Relaxed point defects in MgTe (Pm-3n)

Each is one defect in a periodic cell, named by the atoms that it adds and removes. Nearby atoms may have rearranged, and its site needn't be the most stable one. Unless it was free, the lattice is the bulk crystal's, which may come from another functional.

One interstitial Te atom (Mg24Te25, charge -2), relaxed in r2SCAN:
49
Lattice="7.9511 -7.9511 -7.9511 7.9511 7.9511 -7.9511 7.9511 -7.9511 7.9511" pbc="T T T"
Te 15.908 -1.992 -11.906
Mg 13.908 -0.007 -11.892
Mg 15.907 -4.088 -10.036
Te 11.882 -0.034 -9.932
Te 13.905 -4.06 -8.074
Te 17.906 -4.069 -8.073
Mg 11.881 -6.015 -8.014
Mg 19.932 -6.021 -8.013
Te 9.962 -3.958 -7.961
Te 9.992 3.921 -7.967
Mg 11.985 -1.965 -7.876
Mg 11.97 1.919 -7.89
Mg 15.905 -4.166 -6.086
Mg 7.956 4.089 -6.071
Mg 7.952 -4.072 -6.013
Te 11.903 -7.913 -5.945
Te 19.913 -7.92 -5.945
Te 12.175 -0.013 -5.895
Te 15.901 -2.011 -4.367
Mg 5.938 -0.006 -4.216
Mg 9.964 -0.009 -4.213
Te 7.953 1.979 -4.183
Te 7.949 -1.997 -4.113
Te 15.906 -9.919 -3.987
Mg 13.98 -7.867 -3.997
Mg 17.833 -7.867 -3.999
Mg 9.955 -7.957 -3.942
Te 7.955 -5.966 -3.926
Te 15.907 -5.877 -3.893
Mg 14.254 -0.07 -3.13
Mg 15.905 -11.973 -2.014
Te 11.978 -7.989 -1.98
Mg 7.953 -3.897 -2.007
Te 4.237 -0.061 -1.99
Te 11.665 -0.067 -1.988
Mg 15.901 -3.03 -1.766
Te 15.899 -0.35 -0.765
Te 13.896 -11.91 -0.012
Te 5.963 -3.951 -0.034
Te 9.945 -3.957 -0.035
Te 13.868 -4.038 -0.009
Mg 3.924 -1.979 0.032
Mg 11.985 -1.986 0.032
Mg 11.872 -9.921 0.074
Mg 11.888 -6.038 0.061
Mg 7.955 -3.946 1.945
Te 11.68 -7.97 2.054
Te 7.954 -5.894 3.913
Mg 9.597 -8.023 4.826

Te in place of one Mg atom (Mg23Te25, charge +1, atomic moments summing to 0.6 μB), loosely relaxed in r2SCAN:
48
Lattice="7.9511 -7.9511 -7.9511 7.9511 7.9511 -7.9511 7.9511 -7.9511 7.9511" pbc="T T T"
Te 15.535 -2.132 -11.935
Mg 13.661 0.008 -11.933
Te 11.846 0.005 -9.893
Mg 15.913 -4.093 -9.829
Mg 11.984 -5.965 -7.957
Mg 19.882 -5.958 -7.984
Te 9.982 -4.001 -7.984
Te 9.98 4.009 -7.964
Te 13.934 -3.962 -7.897
Te 17.93 -3.942 -7.949
Mg 11.938 -1.992 -7.931
Mg 11.936 2.001 -7.928
Mg 7.978 -3.86 -6.091
Mg 7.968 3.853 -6.082
Te 19.792 -7.952 -6.016
Te 12.148 -7.941 -5.987
Te 11.939 0.004 -5.964
Mg 15.951 -3.952 -5.948
Te 15.981 -9.973 -3.981
Mg 17.884 -7.954 -3.977
Mg 14.081 -7.948 -3.989
Te 15.989 -5.931 -3.978
Te 7.618 -5.828 -3.988
Te 7.962 -2.006 -3.983
Te 15.919 -1.971 -3.976
Mg 5.963 -0.003 -3.98
Mg 9.978 -0.007 -3.979
Mg 13.925 -0.002 -3.979
Te 7.968 1.993 -3.979
Te 9.485 -7.968 -3.918
Mg 15.937 -11.951 -2.014
Te 12.17 -7.955 -1.973
Mg 15.945 -3.953 -2.007
Te 4.005 -0.003 -1.986
Te 11.939 -0.009 -1.994
Mg 7.969 -3.864 -1.878
Te 13.933 -11.942 -0.052
Te 13.933 -3.97 -0.053
Mg 11.987 -9.934 -0.007
Mg 11.987 -5.976 -0.009
Te 5.982 -3.98 0.044
Te 9.979 -4.017 0.007
Mg 4.032 -1.978 0.006
Mg 11.933 -2.003 -0.026
Te 11.952 -7.953 1.981
Mg 7.994 -4.001 2
Mg 9.953 -7.951 3.975
Te 7.966 -5.983 3.969

Mg in place of one Te atom (Mg25Te23, charge -2), relaxed in r2SCAN:
48
Lattice="7.9511 -7.9511 -7.9511 7.9511 7.9511 -7.9511 7.9511 -7.9511 7.9511" pbc="T T T"
Te 15.842 -1.961 -11.863
Mg 13.887 0.101 -11.79
Te 11.786 -0.251 -9.95
Mg 15.702 -3.956 -9.843
Mg 11.66 -6.285 -7.968
Te 13.582 -4.11 -7.958
Te 17.875 -3.866 -7.953
Mg 10.816 -2.618 -7.956
Mg 11.82 1.674 -7.953
Te 9.898 3.776 -7.954
Mg 20.092 -5.707 -7.949
Mg 9.078 -5.151 -7.903
Mg 15.699 -3.967 -6.068
Te 19.988 -7.735 -5.982
Te 11.911 -8.285 -5.935
Te 11.78 -0.244 -5.949
Mg 7.94 4.029 -5.935
Mg 8.745 -3.389 -5.704
Te 15.955 -9.811 -4.426
Mg 17.931 -7.845 -4.08
Te 15.84 -1.969 -4.052
Mg 13.893 0.098 -4.117
Mg 13.914 -7.97 -4.043
Mg 9.922 -7.945 -3.959
Te 7.998 -5.916 -3.981
Te 15.848 -5.914 -4.008
Mg 5.964 -0.014 -3.902
Mg 9.989 0.121 -3.857
Te 7.898 2.044 -3.95
Te 8.012 -1.841 -3.478
Mg 16.691 -11.397 -2.22
Te 11.983 -7.888 -1.986
Mg 15.893 -3.925 -2.025
Te 3.946 -0.352 -2.028
Te 12.056 0.219 -1.967
Mg 7.965 -4.128 -1.898
Te 14.237 -11.81 -0.001
Mg 12.115 -9.937 -0.003
Mg 11.994 -5.889 -0.005
Te 5.925 -4.323 0.003
Te 10.016 -3.901 0.001
Te 13.922 -3.816 -0.006
Mg 4.008 -2.269 0.003
Mg 11.938 -1.795 -0.001
Mg 7.965 -4.115 1.902
Te 12.002 -7.884 1.978
Mg 9.925 -7.959 3.934
Te 8.011 -5.927 3.964

Mg in place of one Te atom (Mg25Te23, charge -4), relaxed in r2SCAN:
48
Lattice="7.9511 -7.9511 -7.9511 7.9511 7.9511 -7.9511 7.9511 -7.9511 7.9511" pbc="T T T"
Te 15.899 -1.905 -11.941
Mg 13.859 0.107 -11.76
Te 11.825 -0.262 -9.948
Mg 15.802 -3.853 -9.85
Mg 11.869 -6.42 -7.99
Te 13.794 -3.937 -7.966
Te 17.931 -3.869 -7.957
Mg 11.902 1.622 -7.956
Te 9.888 3.667 -7.956
Mg 8.99 -6.168 -7.923
Mg 20.293 -5.521 -7.946
Mg 10.716 -3.781 -7.939
Mg 15.795 -3.871 -6.072
Te 19.994 -7.559 -5.968
Mg 8.461 -3.933 -6.019
Te 12.038 -8.5 -5.862
Te 11.828 -0.23 -5.939
Mg 7.949 4.047 -5.942
Te 16.025 -9.868 -4.063
Mg 9.92 -7.803 -4.138
Mg 13.872 0.109 -4.139
Mg 17.95 -7.806 -4.006
Te 15.842 -5.89 -4.017
Te 15.898 -1.917 -3.985
Mg 6.02 -0.073 -4.026
Mg 13.959 -8.026 -3.926
Te 8.096 -1.9 -3.856
Mg 10.01 0.169 -3.928
Te 7.893 2.072 -3.944
Te 7.906 -5.901 -3.761
Te 4.08 -0.596 -2.119
Te 11.865 -7.601 -2.029
Mg 15.904 -3.908 -2.024
Te 12.061 0.391 -1.975
Mg 16.408 -11.903 -1.901
Mg 7.948 -3.882 -1.916
Te 14.057 -11.296 0.018
Mg 11.871 -9.639 0.001
Mg 11.887 -5.656 -0.01
Te 5.961 -4.292 0.01
Te 13.92 -3.689 -0.009
Te 9.982 -3.576 0.009
Mg 3.968 -2.355 0.007
Mg 12.017 -1.58 0.004
Mg 7.951 -3.888 1.938
Te 11.89 -7.589 2.019
Te 7.93 -5.913 3.777
Mg 9.932 -7.833 4.1

Mg in place of one Te atom (Mg25Te23, charge -1, atomic moments summing to 0.2 μB), relaxed in r2SCAN:
48
Lattice="7.9511 -7.9511 -7.9511 7.9511 7.9511 -7.9511 7.9511 -7.9511 7.9511" pbc="T T T"
Te 15.854 -1.936 -11.871
Mg 13.906 0.111 -11.849
Mg 15.699 -3.93 -9.864
Te 11.825 -0.278 -9.947
Mg 11.965 -6.438 -7.96
Te 13.563 -4.097 -7.953
Te 17.838 -3.83 -7.953
Mg 11.848 1.667 -7.955
Te 9.916 3.75 -7.953
Mg 19.99 -5.708 -7.944
Mg 9.232 -5.524 -7.854
Mg 10.937 -2.474 -7.938
Te 19.949 -7.712 -5.977
Mg 15.699 -3.944 -6.044
Mg 8.422 -3.373 -6.003
Te 11.988 -8.372 -5.917
Te 11.817 -0.262 -5.949
Mg 7.948 4.035 -5.937
Te 15.972 -9.858 -4.213
Te 8.025 -5.877 -4.146
Mg 13.906 0.103 -4.06
Mg 13.939 -7.978 -3.977
Mg 9.939 -7.934 -4.003
Mg 17.925 -7.847 -4.037
Te 15.85 -5.91 -4.017
Te 15.853 -1.946 -4.041
Mg 5.983 -0.008 -3.965
Mg 9.981 0.126 -3.894
Te 7.9 2.055 -3.939
Te 8.021 -1.877 -3.691
Mg 16.36 -11.455 -1.954
Te 11.944 -7.817 -1.991
Mg 7.995 -4.106 -1.989
Mg 15.902 -3.923 -2.023
Te 4.018 -0.42 -2.044
Te 12.016 0.245 -1.967
Te 14.15 -11.757 0.007
Mg 11.999 -9.84 -0.004
Mg 11.968 -5.817 -0.006
Te 5.998 -4.376 -0.012
Te 9.979 -3.832 -0.005
Te 13.931 -3.786 -0.005
Mg 4.059 -2.345 -0.006
Mg 11.943 -1.776 -0.001
Te 11.958 -7.812 1.981
Mg 7.988 -4.088 1.971
Mg 9.936 -7.941 3.979
Te 8.021 -5.89 4.097

Mg in place of one Te atom (Mg25Te23, charge -3, atomic moments summing to 0.3 μB), relaxed in r2SCAN:
48
Lattice="7.9511 -7.9511 -7.9511 7.9511 7.9511 -7.9511 7.9511 -7.9511 7.9511" pbc="T T T"
Te 15.868 -1.93 -11.905
Mg 13.861 0.108 -11.779
Mg 15.773 -3.919 -9.865
Te 11.82 -0.214 -9.942
Mg 11.803 -6.261 -7.99
Te 13.726 -4.05 -7.961
Te 17.897 -3.851 -7.957
Mg 11.862 1.673 -7.951
Te 9.899 3.756 -7.957
Mg 8.97 -5.833 -7.921
Mg 20.174 -5.608 -7.945
Mg 10.699 -3.336 -7.943
Mg 15.77 -3.934 -6.055
Te 19.984 -7.656 -5.989
Te 11.96 -8.307 -5.919
Mg 8.589 -3.734 -5.852
Te 11.824 -0.201 -5.95
Mg 7.948 4.04 -5.943
Te 15.974 -9.837 -4.224
Mg 13.874 0.107 -4.12
Mg 13.928 -7.985 -4.001
Mg 9.927 -7.886 -4.011
Mg 17.95 -7.836 -4.031
Te 15.853 -5.906 -4.003
Te 15.874 -1.94 -4.022
Mg 5.994 -0.037 -3.958
Te 7.907 2.053 -3.961
Mg 10.013 0.133 -3.905
Te 7.956 -5.925 -3.816
Te 8.049 -1.876 -3.697
Mg 16.542 -11.701 -2.074
Te 4.014 -0.397 -2.057
Te 11.936 -7.753 -1.996
Mg 15.905 -3.913 -2.026
Te 12.053 0.298 -1.953
Mg 7.95 -3.979 -1.887
Te 14.137 -11.552 0.011
Mg 12.011 -9.79 0.001
Mg 11.946 -5.774 -0.009
Te 5.927 -4.25 0.014
Te 13.925 -3.755 -0.014
Te 10.009 -3.741 0.01
Mg 3.973 -2.255 0.007
Mg 11.981 -1.694 0.003
Mg 7.954 -3.98 1.911
Te 11.957 -7.739 1.988
Te 7.977 -5.932 3.834
Mg 9.937 -7.902 3.99

One interstitial Mg atom (Mg55Te54, charge +2), relaxed in r2SCAN:
109
Lattice="0 -7.9511 -15.9023 -15.9023 0 7.9511 -7.9511 15.9023 0" pbc="T T T"
Mg -9.829 6.076 -14.025
Te -3.97 -0.012 -13.923
Mg -7.675 3.681 -13.936
Te -11.833 7.906 -13.912
Te -7.894 -5.966 -11.968
Te -7.985 5.971 -12.034
Te -7.95 -2.012 -11.947
Mg -9.953 -0.063 -11.902
Mg -5.912 -0.097 -11.917
Te -7.913 1.921 -11.879
Mg -13.962 7.906 -11.828
Mg -9.923 8.213 -11.614
Mg -7.921 -3.992 -9.949
Te -11.913 -0.033 -9.92
Te -3.956 -0.016 -9.936
Mg -7.982 3.89 -9.918
Mg -15.883 3.952 -9.906
Te -11.992 7.977 -9.87
Mg -11.886 -5.989 -7.972
Te -9.923 -4.001 -7.985
Mg -19.807 1.938 -7.984
Mg -3.971 2.007 -7.993
Te -9.957 3.976 -7.989
Te -5.962 4.008 -8.024
Mg -19.782 5.965 -7.959
Te -17.864 -3.961 -7.917
Te -13.897 -4.033 -7.926
Te -5.965 -3.96 -7.937
Te -1.98 -3.98 -7.932
Mg -11.921 -2.03 -7.936
Mg -3.966 -1.988 -7.94
Mg -11.935 1.953 -7.931
Te -17.86 3.946 -7.912
Te -13.912 3.957 -7.907
Mg -11.954 5.938 -7.879
Mg -11.943 9.98 -7.848
Mg -7.97 -3.965 -5.965
Mg -15.864 -3.938 -5.953
Te -11.948 -0.033 -5.961
Te -3.988 0.022 -5.984
Mg -7.945 4.004 -6.017
Te -19.823 7.931 -5.968
Mg -15.885 3.968 -5.898
Te -11.92 7.939 -5.931
Mg -7.947 11.943 -5.948
Mg -6.026 0.048 -4.075
Te -15.899 -1.974 -3.975
Te -7.972 -1.965 -3.985
Mg -17.885 0.011 -3.98
Mg -13.917 0.023 -3.961
Mg -9.97 0.016 -3.978
Mg -1.985 0.051 -4.045
Te -7.996 2.018 -4.036
Te -7.918 5.986 -4.029
Mg -21.774 8.044 -4.013
Mg -9.901 7.959 -3.976
Mg -5.943 7.975 -3.992
Te -15.91 9.943 -3.986
Te -15.913 1.995 -3.911
Te -15.867 5.968 -3.924
Mg -17.864 7.932 -3.941
Mg -13.909 7.974 -3.938
Te -23.771 9.985 -3.907
Te -7.937 9.967 -3.947
Te -4.024 0.077 -2.052
Mg -7.849 12.004 -2.066
Te -11.936 0.062 -1.977
Mg -7.947 3.993 -2.041
Te -19.889 7.961 -1.98
Te -11.876 8.029 -1.978
Mg -15.989 11.936 -2.037
Mg -15.866 -3.874 -1.925
Mg -15.89 3.988 -1.929
Mg -12.227 13.934 -0.269
Mg -3.926 2.049 -0.094
Mg -11.931 -1.907 0.015
Mg -11.919 2.063 -0.007
Te -5.959 3.935 -0.031
Te -17.89 3.981 0.049
Te -9.921 4.047 -0.045
Mg -3.987 5.945 0.002
Mg -19.852 5.984 0.021
Mg -11.916 6.02 0.003
Mg -12.008 9.918 0.043
Mg -19.882 9.977 0.002
Te -13.977 11.875 -0.022
Te -21.848 11.982 0.045
Te -17.907 11.983 -0.005
Te -9.924 12.034 0.036
Te -13.905 4.045 0.051
Mg -7.957 3.973 1.945
Te -11.897 0.085 1.992
Mg -15.895 4.006 2.025
Te -19.858 7.993 1.982
Te -11.928 7.99 2.017
Mg -15.973 11.92 2.013
Te -15.901 -1.933 3.951
Mg -13.889 0.049 3.96
Mg -9.921 0.024 3.972
Te -15.899 2.008 4
Te -15.896 5.978 4.017
Mg -17.884 7.956 3.982
Mg -13.916 7.954 4.017
Te -15.898 9.947 3.99
Te -15.91 13.899 4.002
Mg -15.876 3.989 5.986
Te -19.879 7.914 5.955
Te -19.859 15.876 5.957
Te -21.803 11.914 7.873

One Mg vacancy (Mg53Te54, charge -2), relaxed in r2SCAN:
107
Lattice="0 -7.9511 -15.9023 -15.9023 0 7.9511 -7.9511 15.9023 0" pbc="T T T"
Te -3.984 0.007 -13.907
Mg -7.998 4.082 -13.838
Te -7.962 -5.972 -11.937
Te -7.955 -2.005 -11.935
Mg -9.931 0.009 -11.916
Mg -5.98 0.015 -11.924
Te -7.955 1.971 -11.925
Te -7.968 5.998 -11.925
Mg -13.913 7.948 -11.929
Mg -9.882 7.953 -11.925
Te -7.964 9.904 -11.925
Mg -7.999 4.079 -10.016
Mg -7.959 -3.981 -9.938
Te -11.936 -0.02 -9.931
Te -3.98 0.007 -9.939
Mg -15.906 3.971 -9.929
Te -11.95 7.953 -9.938
Te -9.934 -3.959 -7.958
Te -5.96 -3.973 -7.959
Mg -3.964 -1.985 -7.953
Mg -4.013 2.023 -7.968
Te -17.885 3.96 -7.955
Te -5.963 4.024 -8
Mg -11.917 5.965 -7.963
Mg -11.913 9.943 -7.964
Mg -11.874 -6.042 -7.853
Te -13.916 -4.034 -7.901
Te -1.984 -3.964 -7.928
Mg -11.971 -2.029 -7.94
Mg -19.919 2.025 -7.931
Mg -11.921 1.986 -7.948
Te -21.865 4.031 -7.902
Te -13.912 3.973 -7.948
Te -9.941 3.967 -7.936
Mg -19.825 6.04 -7.853
Mg -7.955 -3.991 -5.966
Te -11.929 -0.011 -5.967
Te -3.975 0.022 -5.973
Mg -15.911 3.994 -5.956
Mg -7.912 3.992 -6.002
Te -11.91 7.955 -5.961
Mg -7.906 11.917 -5.99
Mg -15.952 -4.081 -5.884
Te -19.859 7.951 -5.936
Te -15.9 -1.974 -3.976
Te -7.947 -1.982 -3.978
Mg -17.88 -0.01 -3.975
Mg -13.934 -0.012 -3.981
Mg -9.938 -0.001 -3.985
Mg -5.958 0.004 -3.984
Mg -1.981 -0.002 -3.985
Te -15.906 2.002 -3.97
Te -7.946 1.995 -3.997
Te -15.88 5.973 -3.969
Te -7.945 5.968 -3.983
Mg -17.954 7.951 -3.973
Mg -13.912 7.955 -3.979
Mg -9.925 7.967 -3.976
Mg -5.944 7.962 -3.978
Te -15.882 9.939 -3.976
Te -7.935 9.951 -3.961
Mg -15.949 -4.08 -2.064
Te -11.927 -0.009 -1.998
Te -3.97 0 -1.995
Mg -15.915 3.995 -1.986
Mg -7.945 3.98 -2.003
Te -19.863 7.945 -2.013
Te -11.917 7.95 -1.983
Mg -15.91 11.911 -1.989
Mg -7.904 11.944 -1.961
Mg -19.828 6.037 -0.093
Mg -19.827 9.858 -0.097
Mg -11.967 -2.028 -0.018
Mg -11.933 1.975 -0.01
Mg -3.964 1.988 0.01
Te -17.884 3.958 0.018
Te -13.914 3.975 0.011
Te -9.939 3.968 -0.015
Te -5.966 3.98 -0.007
Mg -11.929 5.962 0.001
Mg -3.966 5.972 0.005
Mg -11.913 9.947 0
Te -21.865 11.872 -0.047
Te -17.886 11.941 0.005
Te -13.912 11.922 0.001
Te -9.936 11.925 -0.023
Mg -11.917 13.915 0.012
Te -11.928 -0.018 1.958
Te -3.996 0.003 1.984
Mg -15.911 3.971 2
Mg -7.951 3.968 1.982
Te -19.878 7.948 2.01
Te -11.931 7.947 1.991
Mg -15.907 11.927 1.984
Te -15.898 -1.993 3.961
Mg -13.899 -0.01 3.976
Mg -9.96 -0.012 3.982
Te -15.894 1.984 3.983
Te -15.9 5.956 4.001
Mg -17.906 7.946 3.98
Mg -13.918 7.943 3.985
Te -15.9 9.934 3.978
Te -15.904 13.909 3.979
Te -11.936 -0.001 5.944
Mg -15.862 3.959 6.001
Te -19.883 7.972 5.991
Te -17.895 3.984 7.936
